Relaxed structures: P63/mmc Ti2AlN(0001) on P63/mmc WS2(0001)

13 cells of Ti2AlN(0001) on 12 of WS2(0001), with [2-750] along [1-100]; the film is strained by +2.3% and +2.3% in the plane and −1.1% along its normal. The learned potential PET-MAD placed the film on the substrate, for up to three pairs of terminations. DFT then relaxed up to 6 Å on each side of the interface, with the rest of the substrate held and the rest of the film rigid, and the same atoms of each slab alone.

The interface (26 Al, 26 N, 96 S, 52 Ti and 48 W atoms), relaxed in r2SCAN+rVV10:
248
Lattice="0 10.9722 0 -9.5022 -5.4861 0 0 0 50.4" pbc="T T F"
S -9.501 -1.83 7.698
S -6.334 -1.83 7.698
S -7.917 0.913 7.698
S -4.75 0.913 7.698
S -1.582 0.913 7.698
S -9.501 3.656 7.698
S -6.334 3.656 7.698
S -3.166 3.656 7.698
S -7.917 6.399 7.698
S -4.75 6.399 7.698
S -1.582 6.4 7.698
S -3.166 9.143 7.698
W -6.335 -3.659 9.259
W -7.919 -0.916 9.259
W -4.752 -0.916 9.259
W -1.584 -0.916 9.259
W -6.335 1.827 9.259
W -3.168 1.827 9.259
W -0.001 1.827 9.259
W -7.919 4.57 9.259
W -4.752 4.57 9.259
W -1.584 4.57 9.259
W -3.168 7.314 9.259
W -0.001 7.313 9.259
S -7.918 -4.572 10.822
S -6.335 -1.829 10.822
S -3.167 -1.829 10.822
S -7.918 0.914 10.822
S -4.751 0.914 10.822
S -1.584 0.914 10.822
S -6.335 3.657 10.822
S -3.167 3.657 10.822
S 0 3.657 10.822
S -4.751 6.4 10.822
S -1.584 6.4 10.822
S 0 9.144 10.822
S -6.335 -3.657 13.874
S -7.918 -0.914 13.874
S -4.751 -0.914 13.874
S -1.584 -0.914 13.874
S -6.335 1.829 13.874
S -3.167 1.829 13.874
S 0 1.829 13.874
S -7.918 4.572 13.874
S -4.751 4.572 13.874
S -1.584 4.572 13.874
S -3.167 7.315 13.874
S 0 7.315 13.874
W -7.918 -4.572 15.436
W -6.335 -1.829 15.436
W -3.167 -1.829 15.436
W -7.918 0.914 15.436
W -4.751 0.914 15.436
W -1.584 0.914 15.436
W -6.335 3.657 15.436
W -3.167 3.657 15.436
W 0 3.657 15.436
W -4.751 6.401 15.436
W -1.584 6.4 15.436
W 0 9.143 15.436
S -6.335 -3.657 16.998
S -7.918 -0.914 16.998
S -4.751 -0.914 16.998
S -1.584 -0.914 16.998
S -6.335 1.829 16.998
S -3.167 1.829 16.998
S 0 1.829 16.998
S -7.918 4.572 16.998
S -4.751 4.572 16.998
S -1.584 4.572 16.998
S -3.167 7.315 16.998
S 0 7.315 16.998
S -7.918 -4.572 20.084
S -6.335 -1.829 20.084
S -3.167 -1.829 20.084
S -7.918 0.914 20.084
S -4.751 0.914 20.084
S -1.584 0.914 20.084
S -6.335 3.657 20.084
S -3.167 3.657 20.084
S 0 3.657 20.084
S -4.751 6.401 20.084
S -1.584 6.4 20.084
S 0 9.143 20.084
W -6.335 -3.657 21.646
W -7.918 -0.914 21.646
W -4.751 -0.914 21.646
W -1.584 -0.914 21.646
W -6.335 1.829 21.646
W -3.167 1.829 21.646
W 0 1.829 21.646
W -7.918 4.572 21.646
W -4.751 4.572 21.646
W -1.584 4.572 21.646
W -3.167 7.315 21.646
W 0 7.315 21.646
S -7.918 -4.572 23.208
S -6.335 -1.829 23.208
S -3.167 -1.829 23.208
S -7.918 0.914 23.208
S -4.751 0.914 23.208
S -1.584 0.914 23.208
S -6.335 3.657 23.208
S -3.167 3.657 23.208
S 0 3.657 23.208
S -4.751 6.401 23.208
S -1.584 6.4 23.208
S 0 9.143 23.208
S -9.482 -3.605 26.228
S -1.636 -0.918 26.223
S -9.457 1.78 26.25
S -7.89 4.557 26.193
S -4.746 4.585 26.237
S -6.316 -3.579 26.304
S -3.22 1.809 26.276
S -1.567 4.558 26.25
S -3.166 7.319 26.257
S -7.887 -0.886 26.381
S -4.795 -0.934 26.394
S -6.283 1.776 26.354
W -0.006 9.146 27.74
W -1.564 0.936 27.766
W -6.328 3.675 27.798
W -3.166 3.661 27.78
W -0.013 3.667 27.847
W -7.913 6.378 27.769
W -4.745 6.398 27.806
W -1.574 6.395 27.786
W -4.694 0.877 27.94
W -7.91 0.961 27.915
W -3.156 9.117 27.854
W -6.369 -1.828 27.974
S -7.942 4.563 29.341
S -9.493 -3.686 29.371
S -4.731 4.567 29.437
S -3.153 7.249 29.449
S -0.05 7.394 29.41
S -1.534 10.074 29.356
S -6.241 1.914 29.546
S -3.056 1.859 29.465
S -1.641 4.601 29.486
S -6.387 7.217 29.479
S -8.016 -0.825 29.62
S -4.718 -1.034 29.653
Ti -6.598 -1.729 31.472
Ti -4.446 0.454 31.548
Ti -7.402 1.265 31.577
Ti -5.216 3.41 31.618
Ti -0.062 4.579 31.597
Ti -2.955 5.48 31.616
Ti -3.679 8.45 31.59
Ti -8.87 -3.816 31.691
Ti -1.506 -0.45 31.704
Ti -2.291 2.5 31.676
Ti -8.102 4.233 31.709
Ti -5.92 6.336 31.664
Ti -0.765 7.591 31.692
N -5.403 -2.95 32.732
N -8.333 -2.123 32.744
N -3.246 -0.838 32.75
N -6.156 -0.01 32.686
N -9.078 0.802 32.744
N -1.787 4.208 32.746
N -4.678 5.069 32.739
N -2.484 7.156 32.749
N -1.059 1.256 32.784
N -3.986 2.123 32.75
N -6.893 2.939 32.764
N -7.611 5.919 32.778
N -0.3 9.271 32.796
Ti -7.117 -3.357 33.895
Ti -4.953 -1.266 33.851
Ti -7.843 -0.437 33.853
Ti -2.771 0.838 33.905
Ti -5.67 1.669 33.87
Ti -8.578 2.506 33.916
Ti -0.554 2.968 33.906
Ti -3.488 3.802 33.901
Ti -6.38 4.632 33.916
Ti -9.32 5.488 33.938
Ti -1.276 5.884 33.898
Ti -4.198 6.754 33.882
Ti -2.037 8.845 33.911
Al -8.838 -3.806 36.113
Al -6.646 -1.696 36.113
Al -1.529 -0.43 36.113
Al -4.453 0.414 36.113
Al -7.377 1.258 36.113
Al -2.26 2.524 36.113
Al -5.184 3.369 36.113
Al -8.107 4.213 36.113
Al -0.067 4.634 36.113
Al -2.991 5.479 36.113
Al -5.915 6.322 36.113
Al -0.798 7.589 36.113
Al -3.722 8.433 36.113
Ti -7.134 -3.382 38.3
Ti -4.941 -1.272 38.3
Ti -7.865 -0.428 38.3
Ti -2.749 0.838 38.3
Ti -5.673 1.682 38.3
Ti -8.596 2.526 38.3
Ti -0.556 2.948 38.3
Ti -3.48 3.792 38.3
Ti -6.403 4.636 38.3
Ti -9.327 5.48 38.3
Ti -1.287 5.902 38.3
Ti -4.211 6.746 38.3
Ti -2.018 8.856 38.3
N -5.428 -2.959 39.429
N -8.352 -2.115 39.429
N -3.236 -0.849 39.429
N -6.159 -0.005 39.429
N -9.083 0.839 39.429
N -1.043 1.261 39.429
N -3.966 2.105 39.429
N -6.89 2.949 39.429
N -1.774 4.215 39.429
N -4.697 5.059 39.429
N -7.621 5.903 39.429
N -2.504 7.17 39.429
N -0.312 9.28 39.429
Ti -8.838 -3.804 40.58
Ti -6.646 -1.694 40.58
Ti -1.529 -0.428 40.58
Ti -4.453 0.416 40.58
Ti -7.377 1.26 40.58
Ti -2.26 2.526 40.58
Ti -5.184 3.37 40.58
Ti -8.107 4.214 40.58
Ti -0.067 4.636 40.58
Ti -2.991 5.48 40.58
Ti -5.915 6.324 40.58
Ti -0.798 7.59 40.58
Ti -3.722 8.434 40.58
Al -7.129 -3.381 42.79
Al -4.936 -1.271 42.79
Al -7.86 -0.427 42.79
Al -2.744 0.839 42.79
Al -5.667 1.683 42.79
Al -8.591 2.527 42.79
Al -0.551 2.949 42.79
Al -3.474 3.793 42.79
Al -6.398 4.638 42.79
Al -9.322 5.481 42.79
Al -1.282 5.903 42.79
Al -4.205 6.747 42.79
Al -2.013 8.858 42.79

The strained slab of P63/mmc Ti2AlN(0001) alone (26 Al, 26 N and 52 Ti atoms), relaxed in r2SCAN+rVV10:
104
Lattice="0 10.9722 0 -9.5022 -5.4861 0 0 0 25.6" pbc="T T F"
Ti -8.832 -3.809 7.214
Ti -6.639 -1.699 7.214
Ti -1.522 -0.432 7.214
Ti -4.446 0.412 7.214
Ti -7.37 1.255 7.214
Ti -2.254 2.522 7.214
Ti -5.177 3.366 7.214
Ti -8.101 4.21 7.214
Ti -0.061 4.631 7.214
Ti -2.985 5.476 7.214
Ti -5.908 6.32 7.214
Ti -0.792 7.586 7.214
Ti -3.716 8.43 7.214
N -5.422 -2.965 8.313
N -8.346 -2.121 8.313
N -3.229 -0.855 8.313
N -6.153 -0.011 8.313
N -9.077 0.833 8.313
N -1.037 1.255 8.313
N -3.96 2.099 8.313
N -6.884 2.943 8.313
N -1.768 4.209 8.313
N -4.691 5.053 8.313
N -7.615 5.897 8.313
N -2.498 7.163 8.313
N -0.306 9.273 8.313
Ti -7.129 -3.387 9.457
Ti -4.936 -1.277 9.457
Ti -7.86 -0.433 9.457
Ti -2.743 0.833 9.457
Ti -5.667 1.677 9.457
Ti -8.591 2.521 9.457
Ti -0.55 2.943 9.457
Ti -3.474 3.787 9.457
Ti -6.398 4.631 9.457
Ti -9.322 5.475 9.457
Ti -1.281 5.897 9.457
Ti -4.205 6.741 9.457
Ti -2.012 8.851 9.457
Al -8.837 -3.81 11.682
Al -6.644 -1.7 11.682
Al -1.527 -0.434 11.682
Al -4.451 0.41 11.682
Al -7.375 1.254 11.682
Al -2.258 2.52 11.682
Al -5.182 3.364 11.682
Al -8.106 4.209 11.682
Al -0.066 4.63 11.682
Al -2.989 5.474 11.682
Al -5.913 6.319 11.682
Al -0.796 7.584 11.682
Al -3.72 8.429 11.682
Ti -7.133 -3.386 13.869
Ti -4.94 -1.276 13.869
Ti -7.864 -0.432 13.869
Ti -2.747 0.834 13.869
Ti -5.671 1.678 13.869
Ti -8.595 2.522 13.869
Ti -0.554 2.944 13.869
Ti -3.478 3.788 13.869
Ti -6.402 4.632 13.869
Ti -9.326 5.476 13.869
Ti -1.285 5.898 13.869
Ti -4.209 6.742 13.869
Ti -2.016 8.852 13.869
N -5.427 -2.963 14.999
N -8.351 -2.119 14.999
N -3.234 -0.853 14.999
N -6.158 -0.009 14.999
N -9.082 0.835 14.999
N -1.041 1.257 14.999
N -3.965 2.101 14.999
N -6.889 2.945 14.999
N -1.772 4.211 14.999
N -4.696 5.055 14.999
N -7.62 5.899 14.999
N -2.503 7.165 14.999
N -0.31 9.275 14.999
Ti -8.837 -3.808 16.15
Ti -6.644 -1.698 16.15
Ti -1.528 -0.432 16.15
Ti -4.451 0.412 16.15
Ti -7.375 1.256 16.15
Ti -2.258 2.522 16.15
Ti -5.182 3.366 16.15
Ti -8.106 4.21 16.15
Ti -0.066 4.632 16.15
Ti -2.989 5.476 16.15
Ti -5.913 6.32 16.15
Ti -0.796 7.586 16.15
Ti -3.72 8.43 16.15
Al -7.128 -3.385 18.36
Al -4.935 -1.275 18.36
Al -7.859 -0.431 18.36
Al -2.742 0.835 18.36
Al -5.666 1.679 18.36
Al -8.589 2.523 18.36
Al -0.549 2.945 18.36
Al -3.473 3.789 18.36
Al -6.397 4.634 18.36
Al -9.32 5.477 18.36
Al -1.28 5.899 18.36
Al -4.204 6.744 18.36
Al -2.011 8.854 18.36
